Relaxed surfaces of PbGe2SnTe4 (R3m)

Miller indices refer to the conventional cell with roughly a = 4.3 Å, c = 45.0 Å. A slab's termination, or an adsorbate's site, needn't be the most stable one. Unless it was free, the lattice is the bulk crystal's, which may come from another functional.

A (01-18) slab (8 Ge, 4 Pb, 4 Sn and 16 Te atoms), relaxed in r2SCAN with the first 16 atoms held:
32
Lattice="4.3581 0 0 0 18.0565 0 0 0 24.1492" pbc="T T F"
Te 2.179 2.711 10.344
Te 2.179 11.855 10.421
Te 2.179 16.511 10.517
Ge 0 0.837 10.6
Te 2.179 7.612 10.603
Sn 0 14.424 10.631
Pb 0 5.441 10.661
Ge 0 9.972 10.672
Te 0 0.607 13.477
Te 0 9.751 13.555
Te 0 5.509 13.737
Te 0 14.408 13.65
Ge 2.179 16.789 13.734
Pb 2.179 3.338 13.795
Ge 2.179 7.868 13.806
Sn 2.179 12.321 13.764
Te 0 4.954 7.517
Te 0 0.667 7.645
Ge 2.179 3.154 7.613
Pb 2.179 7.753 7.557
Te 0 14.06 7.594
Sn 2.179 16.737 7.558
Te 0 9.837 7.709
Ge 2.179 12.255 7.683
Ge 0 14.633 16.428
Ge 0 5.721 16.5
Pb 0 1.079 16.583
Sn 0 10.13 16.565
Te 2.179 16.423 16.589
Te 2.179 7.518 16.656
Te 2.179 12.151 16.761
Te 2.179 3.192 16.852

A (11-20) slab (10 Ge, 5 Pb, 5 Sn and 20 Te atoms), relaxed in r2SCAN:
40
Lattice="7.5484 0 0 2.5161 14.9914 0 0 0 23.1361" pbc="T T F"
Te 5.169 1.785 7.204
Te 7.651 5.195 7.272
Te 2.621 9.138 7.281
Te 5.114 12.565 7.252
Pb 10 14.972 7.296
Sn 4.907 7.5 7.361
Ge 2.293 3.747 7.504
Ge 7.337 11.161 7.5
Ge 6.279 3.573 9.119
Ge 3.762 11.012 9.16
Te 3.867 5.343 9.306
Sn 1.278 7.324 9.325
Te 8.928 12.738 9.271
Pb 6.337 14.892 9.286
Te 1.335 1.852 9.363
Te 6.376 9.254 9.383
Te 5.119 1.707 11.568
Ge 2.306 3.846 11.568
Te 7.666 5.243 11.568
Sn 4.872 7.422 11.568
Te 2.601 9.084 11.568
Ge 7.255 11.17 11.568
Te 5.096 12.611 11.568
Pb 9.94 14.918 11.568
Te 1.335 1.852 13.773
Te 3.867 5.343 13.83
Sn 1.278 7.324 13.811
Te 6.376 9.254 13.753
Pb 6.337 14.892 13.85
Te 8.928 12.738 13.865
Ge 6.279 3.573 14.017
Ge 3.762 11.012 13.976
Ge 2.293 3.747 15.632
Ge 7.337 11.161 15.636
Sn 4.907 7.5 15.775
Pb 10 14.972 15.84
Te 5.169 1.785 15.932
Te 7.651 5.195 15.864
Te 2.621 9.138 15.855
Te 5.114 12.565 15.884

A (0 1 -1 11) slab (8 Ge, 4 Pb, 4 Sn and 16 Te atoms), relaxed in r2SCAN with the first 12 atoms held:
32
Lattice="4.3581 0 0 2.179 20.4022 0 0 0 24.9112" pbc="T T F"
Ge 2.179 18.35 10.639
Te 4.358 20.242 10.674
Pb 4.358 2.488 11.407
Te 2.179 4.643 11.683
Ge 4.358 6.963 12.113
Te 2.179 8.863 12.155
Sn 4.358 11.37 12.756
Te 2.179 13.449 12.964
Ge 4.358 15.79 13.413
Te 2.179 17.682 13.447
Pb 4.358 20.331 14.18
Te 4.358 2.083 14.456
Sn 4.358 16.533 7.419
Te 2.179 18.457 7.619
Ge 2.179 0.699 8.031
Te 4.358 2.465 8.139
Pb 2.179 5.281 8.707
Te 4.358 7.375 9.024
Ge 2.179 9.622 9.454
Te 4.358 11.487 9.561
Sn 2.179 13.888 9.969
Te 4.358 15.982 10.361
Ge 2.179 4.517 14.921
Te 4.358 6.325 14.999
Sn 2.179 8.82 15.256
Te 4.358 10.801 15.735
Ge 2.179 13.248 15.778
Te 4.358 14.986 16.171
Pb 2.179 17.726 16.624
Te 4.358 19.739 17.171
Ge 4.358 2.091 17.259
Te 2.179 3.83 17.599

A (01-15) slab (12 Ge, 6 Pb, 6 Sn and 24 Te atoms), relaxed in r2SCAN with the first 18 atoms held:
48
Lattice="8.7161 0 0 2.179 16.2576 0 0 0 24.8607" pbc="T T F"
Ge 4.358 13.412 10.69
Ge 8.716 13.412 10.69
Te 2.179 11.083 11.078
Te 6.537 11.083 11.078
Pb 4.358 8.964 11.553
Pb 8.716 8.964 11.553
Te 2.179 6.224 11.767
Te 6.537 6.224 11.767
Ge 4.358 4.434 12.38
Ge 8.716 4.434 12.38
Te 2.179 2.081 12.757
Te 6.537 2.081 12.757
Sn 4.358 0.055 13.272
Sn 8.716 0.055 13.272
Te 4.358 13.751 13.561
Te 8.716 13.751 13.561
Ge 2.179 11.951 14.17
Ge 6.537 11.951 14.17
Ge 6.531 14.378 7.58
Te 4.324 12.746 7.685
Te 8.738 12.75 7.665
Pb 6.54 10.661 8.059
Pb 2.165 10.488 8.174
Te 8.733 7.848 8.41
Te 4.346 7.873 8.457
Ge 2.186 6.152 8.949
Ge 6.548 6.175 8.959
Te 4.376 3.649 9.402
Te 8.718 3.68 9.392
Sn 6.591 1.716 9.718
Sn 2.175 1.755 9.72
Te 6.541 15.177 10.198
Te 2.167 15.198 10.297
Te 8.723 9.418 14.639
Te 4.357 9.431 14.671
Pb 2.149 7.248 14.803
Pb 6.62 7.274 14.794
Te 4.371 4.644 15.258
Te 8.718 4.64 15.275
Ge 6.651 2.692 15.52
Ge 2.266 2.899 15.463
Te 4.335 0.53 16.177
Te 8.648 0.574 16.293
Sn 8.728 14.827 16.447
Sn 4.351 14.485 16.51
Te 2.191 12.226 16.909
Te 6.444 12.265 16.942
Ge 4.334 10.593 17.245
